Relaxed crystal structures

SrMgMn2O4 (I-42m), relaxed in r2SCAN:
{"group": "I-42m", "cell": {"a": 5.425, "c": 7.103}, "sites": [["Mg", "2a", 0, 0, 0], ["Sr", "2b", 0, 0, 0.5], ["Mn", "4d", 0, 0.5, 0.25], ["O", "8i", 0.211, 0.211, 0.1584]]}

SrMgMnSb2 (C2), relaxed in r2SCAN:
{"group": "C2", "cell": {"a": 16.117, "b": 9.307, "c": 11.231, "beta": 135.83}, "sites": [["Sr", "4c", 0.2477, 0, 0.4966], ["Sr", "2b", 0, 0.2481, 0.5], ["Sr", "2b", 0, 0.7518, 0.5], ["Mn", "4c", 0.9769, 0.2514, 0.1196], ["Mn", "4c", 0.2263, 0.4979, 0.1199], ["Mg", "4c", 0.7304, 0.5005, 0.1268], ["Mg", "4c", 0.9794, 0.7489, 0.1261], ["Sb", "4c", 0.1991, 0.2544, 0.2347], ["Sb", "4c", 0.4504, 0.5043, 0.2369], ["Sb", "4c", 0.9543, 0.495, 0.2385], ["Sb", "4c", 0.2051, 0.7451, 0.2405]]}

Sr2Mg2Mn2Ge3 (I4mm), relaxed in r2SCAN:
{"group": "I4mm", "cell": {"a": 4.437, "c": 21.273}, "sites": [["Mn", "4b", 0, 0.5, 0], ["Mg", "4b", 0, 0.5, 0.1434], ["Ge", "2a", 0, 0, 0.929], ["Ge", "2a", 0, 0, 0.5661], ["Ge", "2a", 0, 0, 0.223], ["Sr", "2a", 0, 0, 0.7667], ["Sr", "2a", 0, 0, 0.3844]]}

SrMnGe (P4/nmm), relaxed in r2SCAN:
{"group": "P4/nmm", "origin": 1, "cell": {"a": 4.399, "c": 7.473}, "sites": [["Mn", "2a", 0, 0, 0], ["Ge", "2c", 0, 0.5, 0.2016], ["Sr", "2c", 0, 0.5, 0.6706]]}

SrMgMn2Ge2 (P4/nmm), relaxed in r2SCAN:
{"group": "P4/nmm", "origin": 1, "cell": {"a": 4.385, "c": 13.658}, "sites": [["Mg", "2a", 0, 0, 0], ["Mn", "4f", 0, 0, 0.2245], ["Ge", "2c", 0, 0.5, 0.1198], ["Ge", "2c", 0, 0.5, 0.6638], ["Sr", "2c", 0, 0.5, 0.4062]]}

SrMgMn2Sn2 (P4/nmm), relaxed in r2SCAN:
{"group": "P4/nmm", "origin": 1, "cell": {"a": 4.671, "c": 14.277}, "sites": [["Mg", "2a", 0, 0, 0], ["Mn", "4f", 0, 0, 0.2289], ["Sn", "2c", 0, 0.5, 0.1211], ["Sn", "2c", 0, 0.5, 0.6563], ["Sr", "2c", 0, 0.5, 0.4053]]}

SrMgMn2Ge2 (P4/nmm), relaxed in r2SCAN:
{"group": "P4/nmm", "origin": 1, "cell": {"a": 4.212, "c": 14.207}, "sites": [["Mg", "2c", 0, 0.5, 0.9273], ["Mn", "4f", 0, 0, 0.2235], ["Ge", "2c", 0, 0.5, 0.1168], ["Ge", "2c", 0, 0.5, 0.6665], ["Sr", "2c", 0, 0.5, 0.4048]]}

SrMgMn3Te5 (C2221), relaxed in r2SCAN:
{"group": "C222_1", "cell": {"a": 21.1, "b": 7.383, "c": 7.097}, "sites": [["Mn", "4a", 0.0036, 0, 0], ["Mn", "4a", 0.1956, 0, 0], ["Mn", "4a", 0.8023, 0, 0], ["Mg", "4a", 0.3983, 0, 0], ["Sr", "4a", 0.6085, 0, 0], ["Te", "4b", 0, 0.3162, 0.25], ["Te", "8c", 0.2076, 0.3203, 0.2817], ["Te", "8c", 0.4009, 0.3507, 0.2364]]}

Sr2MgMn3Sb4 (C2), relaxed in r2SCAN:
{"group": "C2", "cell": {"a": 16.02, "b": 18.493, "c": 7.787, "beta": 90.01}, "sites": [["Sr", "2b", 0, -0.0038, 0.5], ["Sr", "2b", 0, 0.2492, 0.5], ["Sr", "2b", 0, 0.5, 0.5], ["Sr", "2b", 0, 0.7483, 0.5], ["Sr", "4c", 0.2518, 0.1231, 0.5018], ["Sr", "4c", 0.7498, 0.3737, 0.4991], ["Mg", "4c", 0.9158, 0.1225, 0.1269], ["Mg", "4c", 0.1675, 0.2491, 0.1258], ["Mn", "4c", 0.417, 0.3731, 0.1173], ["Mn", "4c", 0.6681, 0.4965, 0.1198], ["Mn", "4c", 0.9171, 0.6234, 0.1178], ["Mn", "4c", 0.1647, 0.7484, 0.1193], ["Mn", "4c", 0.4169, 0.8751, 0.1196], ["Mn", "4c", 0.6661, -0.0012, 0.1168], ["Sb", "4c", 0.0854, 0.1207, 0.2419], ["Sb", "4c", 0.3372, 0.2484, 0.2347], ["Sb", "4c", 0.583, 0.3731, 0.233], ["Sb", "4c", 0.8338, 0.499, 0.2337], ["Sb", "4c", 0.083, 0.6233, 0.2322], ["Sb", "4c", 0.3315, 0.7508, 0.2395], ["Sb", "4c", 0.5818, 0.8764, 0.2348], ["Sb", "4c", 0.8309, -0.0048, 0.2341]]}
